Relaxed crystal structures

LiCuS (R-3m), relaxed in r2SCAN+D4:
{"group": "R-3m", "cell": {"a": 3.897, "c": 19.394}, "sites": [["Li", "6c", 0, 0, 0.1228], ["Cu", "6c", 0, 0, 0.3721], ["S", "6c", 0, 0, 0.2502]]}

LiCuTe (R-3m), relaxed in r2SCAN+D4:
{"group": "R-3m", "cell": {"a": 4.385, "c": 21.745}, "sites": [["Li", "6c", 0, 0, 0.1229], ["Cu", "6c", 0, 0, 0.3748], ["Te", "6c", 0, 0, 0.2528]]}

Cu2Te (Fm-3m), relaxed in r2SCAN+D4:
{"group": "Fm-3m", "cell": {"a": 6.087}, "sites": [["Te", "4a", 0, 0, 0], ["Cu", "8c", 0.25, 0.25, 0.25]]}

LiSiS (R-3m), relaxed in r2SCAN+D4:
{"group": "R-3m", "cell": {"a": 3.974, "c": 24.326}, "sites": [["Li", "6c", 0, 0, 0.3756], ["Si", "6c", 0, 0, 0.182], ["S", "6c", 0, 0, 0.2702]]}

LiCuS (R-3m), relaxed in r2SCAN+D4:
{"group": "R-3m", "cell": {"a": 3.831, "c": 20.219}, "sites": [["Li", "6c", 0, 0, 0.2071], ["Cu", "6c", 0, 0, 0.3819], ["S", "6c", 0, 0, 0.0843]]}

LiAgS (R-3m), relaxed in r2SCAN+D4:
{"group": "R-3m", "cell": {"a": 4.162, "c": 20.749}, "sites": [["Li", "6c", 0, 0, 0.1231], ["Ag", "6c", 0, 0, 0.372], ["S", "6c", 0, 0, 0.2411]]}

AlSiSe (R-3m), relaxed in r2SCAN+D4:
{"group": "R-3m", "cell": {"a": 3.8, "c": 33.8}, "sites": [["Al", "6c", 0, 0, 0.2504], ["Si", "6c", 0, 0, 0.1786], ["Se", "6c", 0, 0, 0.3838]]}

AlSiSe (R-3m), relaxed in r2SCAN+D4:
{"group": "R-3m", "cell": {"a": 3.78, "c": 35.859}, "sites": [["Al", "6c", 0, 0, 0.2461], ["Si", "6c", 0, 0, 0.1781], ["Se", "6c", 0, 0, 0.0561]]}
